Relaxed structures from a DFT study of a vacancy of Hf next to interstitial H in HfO2 (P21/c); at a 3-fold site of O

They can include metastable forms, forms that only their symmetry keeps from distorting, and reference structures, such as a clean host or a free molecule. Many lattices were held, and may come from another functional. Learned potentials proposed many of the starting structures, and made any amorphous part.

A supercell with the defect (1 H, 31 Hf and 64 O atoms, charge -1), relaxed in r2SCAN:
96
Lattice="1.7293 0 -10.4475 9.3624 0 5.2101 -5.1136 -10.3633 0.0068" pbc="T T T"
Hf 0.465 -2.307 -9.344
H 3.504 -0.718 -8.967
O -0.71 -5.947 -8.671
O 4.425 -0.867 -8.692
O -1.477 -8.364 -8.302
O 1.076 -3.877 -7.955
O 1.116 -9.063 -7.907
O 1.546 -6.542 -7.697
O 1.443 -1.42 -7.668
O -1.549 -9.331 -7.198
O 3.384 -4.283 -7.042
Hf 5.068 -5.384 -6.76
Hf 5.166 -0.249 -6.756
Hf -0.02 -5.363 -6.74
Hf 2.245 -8.004 -6.27
Hf 2.167 -2.786 -6.327
Hf 7.343 -2.819 -6.3
O 3.922 -6.88 -6.036
O -1.22 -6.816 -5.993
O 3.87 -1.627 -6.038
O 5.766 -8.986 -5.44
O 5.725 -3.907 -5.355
O 0.643 -9.12 -5.323
O 0.626 -3.914 -5.33
O 1.112 -6.44 -5.09
O 6.28 -6.416 -5.146
O 6.224 -1.262 -5.124
O 1.12 -1.244 -5.102
O -2.118 -8.725 -4.547
O 2.958 -8.636 -4.402
O 2.937 -3.446 -4.413
O 8.059 -3.419 -4.427
Hf -0.465 -7.565 -4.158
Hf 4.75 -7.622 -4.125
Hf -0.446 -2.364 -4.133
Hf 4.646 -2.354 -4.139
Hf -3.352 -10.14 -3.726
Hf 1.76 -10.139 -3.679
Hf 1.775 -4.968 -3.683
Hf 6.887 -4.927 -3.725
O 3.493 -6.062 -3.441
O 3.481 -0.855 -3.407
O 8.571 -0.849 -3.441
O -1.704 -6.169 -3.323
O 0.151 -9.021 -2.706
O 0.156 -3.872 -2.707
O 5.308 -3.812 -2.742
O 5.138 -8.899 -2.594
O 0.651 -6.521 -2.471
O 5.821 -6.424 -2.542
O 0.708 -1.336 -2.534
O 5.782 -1.318 -2.506
O -2.646 -9.481 -1.764
O 2.449 -9.518 -1.786
O 2.499 -4.329 -1.811
O 7.632 -4.275 -1.827
Hf 4.215 -5.404 -1.571
Hf 9.392 -0.181 -1.584
Hf -0.925 -5.478 -1.457
Hf 4.196 -0.215 -1.513
Hf 6.443 -7.953 -1.215
Hf 1.292 -8.015 -1.079
Hf 1.28 -2.799 -1.091
Hf 6.464 -2.781 -1.105
O 3.018 -6.907 -0.828
O 3.063 -1.762 -0.834
O 8.155 -1.698 -0.791
O -2.142 -7.042 -0.63
O -0.3 -9.121 -0.054
O 4.894 -9.099 -0.104
O -0.248 -3.99 -0.106
O 4.887 -3.935 -0.138
O 0.217 -1.36 0.016
O 5.366 -6.446 0.061
O 5.376 -1.265 0.108
O 0.213 -6.481 0.158
O 2.06 -8.654 0.799
O 2.073 -3.462 0.801
O 7.198 -3.491 0.804
Hf 3.783 -7.564 1.022
Hf 3.831 -2.442 1.03
Hf -1.316 -7.563 1.244
Hf 0.932 -10.167 1.544
Hf 0.889 -4.961 1.514
Hf 6.022 -4.984 1.498
O 2.608 -6.054 1.79
O 7.739 -0.891 1.832
O 4.435 -9.037 2.433
O 4.466 -3.877 2.468
O 4.898 -6.531 2.663
O 4.913 -1.363 2.705
O 1.672 -9.505 3.436
O 6.736 -4.38 3.439
Hf 8.543 -0.221 3.746
Hf 5.465 -7.955 4.013
O 7.259 -1.684 4.408

A supercell with the defect (1 H, 31 Hf and 64 O atoms, charge -1), relaxed in HSE06:
96
Lattice="1.7293 0 -10.4475 9.3624 0 5.2101 -5.1136 -10.3633 0.0068" pbc="T T T"
Hf 0.455 -2.307 -9.344
H 3.502 -0.738 -8.95
O -0.711 -5.947 -8.659
O 4.416 -0.892 -8.671
O -1.467 -8.374 -8.296
O 1.088 -3.881 -7.963
O 1.123 -9.065 -7.914
O 1.533 -6.543 -7.688
O 1.423 -1.428 -7.661
O -1.531 -9.307 -7.203
O 3.394 -4.268 -7.061
Hf 5.061 -5.385 -6.762
Hf 5.163 -0.249 -6.753
Hf -0.025 -5.36 -6.741
Hf 2.251 -8.004 -6.27
Hf 2.17 -2.786 -6.329
Hf 7.346 -2.819 -6.301
O 3.911 -6.863 -6.019
O -1.23 -6.801 -5.98
O 3.862 -1.617 -6.025
O 5.769 -8.979 -5.455
O 5.737 -3.906 -5.365
O 0.655 -9.118 -5.328
O 0.636 -3.91 -5.34
O 1.1 -6.439 -5.08
O 6.27 -6.418 -5.143
O 6.21 -1.261 -5.118
O 1.112 -1.243 -5.098
O -2.113 -8.729 -4.555
O 2.97 -8.652 -4.419
O 2.946 -3.46 -4.432
O 8.066 -3.432 -4.444
Hf -0.472 -7.563 -4.158
Hf 4.749 -7.624 -4.127
Hf -0.449 -2.36 -4.136
Hf 4.641 -2.354 -4.141
Hf -3.348 -10.139 -3.728
Hf 1.762 -10.138 -3.678
Hf 1.78 -4.966 -3.684
Hf 6.89 -4.927 -3.726
O 3.485 -6.076 -3.425
O 3.472 -0.866 -3.396
O 8.561 -0.86 -3.426
O -1.712 -6.178 -3.31
O 5.318 -3.812 -2.752
O 0.159 -9.02 -2.713
O 0.17 -3.869 -2.717
O 5.148 -8.897 -2.595
O 0.639 -6.518 -2.46
O 5.816 -6.422 -2.539
O 0.698 -1.331 -2.531
O 5.772 -1.315 -2.5
O -2.64 -9.47 -1.776
O 2.455 -9.502 -1.802
O 2.512 -4.313 -1.83
O 7.64 -4.259 -1.842
Hf 4.21 -5.404 -1.574
Hf 9.387 -0.177 -1.586
Hf -0.93 -5.481 -1.455
Hf 4.191 -0.215 -1.514
Hf 6.445 -7.951 -1.214
Hf 1.293 -8.015 -1.079
Hf 1.281 -2.798 -1.093
Hf 6.468 -2.779 -1.106
O 3.007 -6.892 -0.813
O 3.054 -1.748 -0.819
O 8.145 -1.682 -0.775
O -2.15 -7.038 -0.618
O -0.292 -9.121 -0.061
O 4.905 -9.095 -0.109
O -0.235 -3.995 -0.117
O 4.898 -3.931 -0.147
O 0.202 -1.372 0.01
O 5.354 -6.445 0.065
O 5.366 -1.268 0.113
O 0.202 -6.483 0.166
O 2.07 -8.669 0.782
O 2.083 -3.479 0.779
O 7.208 -3.503 0.787
Hf 3.779 -7.563 1.019
Hf 3.83 -2.446 1.026
Hf -1.319 -7.557 1.25
Hf 0.934 -10.166 1.544
Hf 0.894 -4.96 1.511
Hf 6.029 -4.981 1.496
O 2.598 -6.069 1.805
O 7.727 -0.907 1.849
O 4.446 -9.035 2.423
O 4.477 -3.879 2.457
O 4.888 -6.528 2.667
O 4.904 -1.361 2.713
O 1.68 -9.487 3.417
O 6.747 -4.364 3.423
Hf 8.535 -0.223 3.743
Hf 5.464 -7.952 4.005
O 7.241 -1.662 4.428

A supercell with the defect (1 H, 31 Hf and 64 O atoms, charge -1), relaxed in PBEsol:
96
Lattice="1.7293 0 -10.4475 9.3624 0 5.2101 -5.1136 -10.3633 0.0068" pbc="T T T"
Hf 0.465 -2.306 -9.345
H 3.483 -0.75 -8.962
O -0.716 -5.95 -8.671
O 4.419 -0.881 -8.681
O -1.463 -8.34 -8.256
O 1.075 -3.878 -7.954
O 1.113 -9.065 -7.904
O 1.545 -6.543 -7.697
O 1.444 -1.422 -7.67
O -1.537 -9.331 -7.19
O 3.385 -4.283 -7.044
Hf 5.069 -5.39 -6.761
Hf 5.173 -0.258 -6.753
Hf -0.018 -5.369 -6.74
Hf 2.242 -8.01 -6.269
Hf 2.165 -2.792 -6.327
Hf 7.343 -2.825 -6.302
O 3.919 -6.88 -6.035
O -1.224 -6.808 -5.984
O 3.868 -1.629 -6.034
O 5.765 -8.985 -5.444
O 5.726 -3.907 -5.354
O 0.645 -9.123 -5.318
O 0.627 -3.915 -5.329
O 6.28 -6.414 -5.152
O 1.112 -6.44 -5.092
O 6.227 -1.263 -5.124
O 1.119 -1.242 -5.105
O -2.117 -8.721 -4.545
O 2.961 -8.636 -4.401
O 2.938 -3.445 -4.415
O 8.063 -3.422 -4.43
Hf -0.462 -7.559 -4.155
Hf 4.752 -7.616 -4.126
Hf -0.444 -2.358 -4.133
Hf 4.648 -2.35 -4.139
Hf -3.352 -10.133 -3.727
Hf 1.759 -10.135 -3.678
Hf 1.773 -4.963 -3.684
Hf 6.883 -4.922 -3.728
O 3.49 -6.063 -3.442
O 3.479 -0.854 -3.407
O 8.57 -0.851 -3.439
O -1.706 -6.167 -3.322
O 0.152 -9.021 -2.703
O 0.157 -3.87 -2.706
O 5.309 -3.812 -2.741
O 5.142 -8.901 -2.596
O 0.649 -6.522 -2.472
O 5.82 -6.424 -2.548
O 0.708 -1.335 -2.535
O 5.78 -1.319 -2.508
O -2.645 -9.48 -1.767
O 2.453 -9.518 -1.787
O 2.502 -4.327 -1.813
O 7.635 -4.274 -1.83
Hf 4.216 -5.409 -1.572
Hf 9.395 -0.184 -1.583
Hf -0.926 -5.486 -1.456
Hf 4.198 -0.22 -1.513
Hf 6.445 -7.954 -1.215
Hf 1.289 -8.02 -1.079
Hf 1.276 -2.804 -1.093
Hf 6.463 -2.785 -1.106
O 3.014 -6.906 -0.828
O 3.059 -1.761 -0.832
O 8.154 -1.697 -0.79
O -2.141 -7.042 -0.631
O -0.3 -9.121 -0.052
O 4.897 -9.098 -0.105
O -0.248 -3.99 -0.106
O 4.89 -3.937 -0.139
O 0.22 -1.357 0.018
O 5.365 -6.445 0.055
O 5.374 -1.263 0.105
O 0.213 -6.48 0.159
O 2.063 -8.654 0.797
O 2.077 -3.465 0.796
O 7.2 -3.489 0.802
Hf 3.786 -7.559 1.019
Hf 3.835 -2.439 1.03
Hf -1.315 -7.56 1.247
Hf 0.929 -10.162 1.542
Hf 0.888 -4.957 1.512
Hf 6.022 -4.978 1.495
O 2.606 -6.054 1.791
O 7.737 -0.889 1.833
O 4.434 -9.036 2.43
O 4.468 -3.877 2.47
O 4.897 -6.53 2.656
O 4.916 -1.365 2.702
O 1.672 -9.506 3.435
O 6.739 -4.379 3.434
Hf 8.545 -0.224 3.744
Hf 5.462 -7.956 4.007
O 7.258 -1.682 4.41

A supercell with the defect (1 H, 31 Hf and 64 O atoms, charge -1), relaxed in RPBE:
96
Lattice="1.7293 0 -10.4475 9.3624 0 5.2101 -5.1136 -10.3633 0.0068" pbc="T T T"
Hf 0.482 -2.301 -9.341
H 3.505 -0.692 -9.028
O -0.692 -5.93 -8.696
O -1.496 -8.386 -8.369
O 1.112 -9.056 -7.897
O 1.061 -3.865 -7.942
O 1.563 -6.543 -7.705
O 1.479 -1.398 -7.679
O -1.57 -9.336 -7.237
O 3.363 -4.313 -7.005
Hf 5.074 -5.386 -6.755
Hf 5.156 -0.244 -6.77
Hf -0.014 -5.37 -6.738
Hf 2.243 -8.008 -6.269
Hf 2.16 -2.784 -6.325
Hf 7.342 -2.818 -6.294
O 3.948 -6.918 -6.067
O 3.878 -1.642 -6.065
O -1.209 -6.841 -6.015
O 5.773 -9.008 -5.404
O 0.623 -9.127 -5.32
O 0.612 -3.922 -5.316
O 5.711 -3.911 -5.343
O 1.125 -6.44 -5.1
O 6.297 -6.416 -5.144
O 6.237 -1.259 -5.134
O 1.13 -1.243 -5.107
O -2.123 -8.725 -4.541
O 2.934 -8.605 -4.368
O 2.917 -3.418 -4.382
O 8.044 -3.388 -4.394
Hf -0.459 -7.568 -4.159
Hf 4.755 -7.625 -4.121
Hf -0.445 -2.37 -4.128
Hf 4.65 -2.355 -4.139
Hf -3.354 -10.143 -3.718
Hf 1.755 -10.142 -3.678
Hf 1.771 -4.97 -3.679
Hf 6.889 -4.924 -3.722
O 3.51 -6.035 -3.471
O 8.591 -0.824 -3.47
O 3.496 -0.834 -3.427
O -1.697 -6.158 -3.34
O 0.136 -9.022 -2.697
O 0.133 -3.876 -2.693
O 5.292 -3.813 -2.73
O 5.129 -8.908 -2.59
O 0.665 -6.528 -2.482
O 5.829 -6.431 -2.545
O 0.723 -1.346 -2.534
O 5.796 -1.326 -2.513
O 2.432 -9.553 -1.753
O 2.474 -4.362 -1.775
O 7.615 -4.306 -1.797
O -2.659 -9.507 -1.735
Hf 4.216 -5.406 -1.568
Hf 9.395 -0.188 -1.583
Hf -0.923 -5.479 -1.457
Hf 4.201 -0.22 -1.508
Hf 6.432 -7.959 -1.209
Hf 1.29 -8.018 -1.078
Hf 1.276 -2.8 -1.084
Hf 6.458 -2.787 -1.101
O 3.036 -6.938 -0.854
O 3.083 -1.799 -0.866
O 8.174 -1.732 -0.817
O -2.129 -7.059 -0.648
O 4.881 -9.104 -0.094
O -0.266 -3.985 -0.092
O 4.871 -3.944 -0.126
O -0.314 -9.125 -0.045
O 0.251 -1.331 0.036
O 0.228 -6.477 0.147
O 5.379 -6.447 0.059
O 5.389 -1.263 0.103
O 2.041 -8.623 0.835
O 7.179 -3.47 0.837
O 2.05 -3.429 0.841
Hf 3.785 -7.564 1.028
Hf 3.826 -2.438 1.035
Hf -1.32 -7.572 1.237
Hf 0.932 -10.169 1.547
Hf 0.883 -4.964 1.52
Hf 6.014 -4.986 1.505
O 2.704 -0.818 1.699
O 2.63 -6.019 1.76
O 7.76 -0.864 1.806
O 4.419 -9.039 2.449
O 4.451 -3.87 2.485
O 4.91 -6.54 2.663
O 4.915 -1.363 2.697
O 1.656 -9.542 3.475
O 6.714 -4.409 3.472
Hf 8.554 -0.22 3.755
Hf 5.464 -7.967 4.032
O 7.294 -1.723 4.376
